Relaxed point defects in Ca5Au4 (P21/c)

Each is one defect in a periodic cell, named by the atoms that it adds and removes. Nearby atoms may have rearranged, and its site needn't be the most stable one. Unless it was free, the lattice is the bulk crystal's, which may come from another functional.

One Ca vacancy (Au24Ca29), relaxed in r2SCAN:
53
Lattice="2.5398 8.0402 -7.2924 8.0396 -8.0402 -0.0002 -2.9599 0 -14.5846" pbc="T T T"
Ca 5.032 2.544 -21.375
Au 3.34 4.256 -19.276
Au 6.52 1.131 -19.054
Ca 0.909 6.642 -18.84
Ca 3.695 1.43 -17.71
Au 6.137 -1.058 -17.293
Au 1.272 3.651 -17.139
Ca 3.646 -2.588 -16.445
Ca -0.473 1.282 -16.259
Au 5.29 -4.925 -15.57
Au 2.041 -0.235 -15.623
Au 5.314 2.974 -15.505
Ca -0.331 5.437 -15.092
Ca 5.095 0.024 -14.566
Ca 2.399 2.582 -14.098
Au 4.862 -2.948 -13.615
Au 8.079 0.256 -13.548
Au 0.2 0.308 -13.415
Ca 6.408 -5.515 -12.804
Ca 2.42 -1.418 -12.778
Ca 2.37 6.643 -12.803
Ca 6.549 2.662 -12.711
Au 0.754 4.263 -11.974
Au 4.045 1.049 -11.881
Ca 6.479 -1.423 -11.419
Ca 3.793 4.004 -10.974
Ca 3.826 -4.004 -10.903
Ca 1.141 1.423 -10.458
Au 3.575 -1.049 -9.996
Au 6.866 -4.263 -9.903
Ca 1.07 -2.662 -9.167
Ca 5.25 -6.643 -9.075
Ca 5.2 1.418 -9.099
Ca 1.212 5.515 -9.074
Au 7.419 -0.308 -8.462
Au -0.459 -0.256 -8.329
Au 2.757 2.948 -8.262
Ca 5.221 -2.582 -7.779
Ca 2.525 -0.024 -7.311
Ca 7.95 -5.437 -6.786
Au 2.306 -2.974 -6.373
Au 5.579 0.235 -6.254
Au 2.33 4.925 -6.307
Ca 8.093 -1.282 -5.619
Ca 3.974 2.588 -5.433
Au 6.347 -3.651 -4.738
Au 1.483 1.058 -4.585
Ca 3.925 -1.43 -4.168
Ca 1.27 4.02 -3.646
Ca 6.71 -6.642 -3.038
Au 1.099 -1.131 -2.823
Au 4.28 -4.256 -2.601
Ca 2.588 -2.544 -0.503

One Au vacancy (Au23Ca30), relaxed in r2SCAN:
53
Lattice="2.5398 8.0402 -7.2924 8.0396 -8.0402 -0.0002 -2.9599 0 -14.5846" pbc="T T T"
Ca 4.948 2.588 -21.373
Au 3.318 4.369 -19.327
Au 6.614 1.033 -19.191
Ca 0.885 6.549 -18.663
Ca -1.698 3.985 -18.197
Ca 3.733 1.467 -17.744
Au 6.108 -1.063 -17.271
Au 1.328 3.737 -17.15
Ca 3.653 -2.671 -16.398
Ca -0.241 1.329 -16.355
Au 2.146 -0.231 -15.7
Au 5.344 3.002 -15.556
Au 5.33 -5.12 -15.487
Ca -0.324 5.428 -15.066
Ca 5.084 0.007 -14.585
Ca 2.526 2.668 -14.135
Au 4.831 -2.959 -13.64
Au 8.071 0.252 -13.539
Ca 2.273 -1.247 -12.855
Ca 6.519 -5.43 -12.751
Ca 6.501 2.653 -12.757
Ca 2.378 6.661 -12.771
Au 0.816 4.238 -12
Au 4.003 1.077 -11.901
Ca 6.449 -1.435 -11.451
Ca 3.789 -3.982 -10.991
Ca 3.81 4.025 -10.946
Ca 1.196 1.502 -10.299
Au 3.555 -1.019 -10.039
Au 6.795 -4.275 -9.932
Ca 1.123 -2.602 -9.166
Ca 5.238 -6.656 -9.116
Ca 5.22 1.37 -9.104
Ca 1.098 5.369 -9.128
Au 7.559 -0.273 -8.333
Au -0.46 -0.242 -8.311
Au 2.796 2.994 -8.191
Ca 5.177 -2.583 -7.827
Ca 2.554 0.001 -7.266
Ca 10.473 -0.024 -7.332
Ca 7.932 -5.457 -6.75
Au 2.311 -2.955 -6.363
Au 5.536 0.251 -6.254
Au 2.321 5.09 -6.317
Ca 7.865 -1.389 -5.458
Ca 3.973 2.637 -5.408
Au 6.318 -3.787 -4.66
Au 1.509 1.032 -4.554
Ca 3.929 -1.438 -4.141
Ca 6.641 -6.62 -3.141
Au 1.039 -1.064 -2.675
Au 4.272 -4.301 -2.611
Ca 2.626 -2.672 -0.537
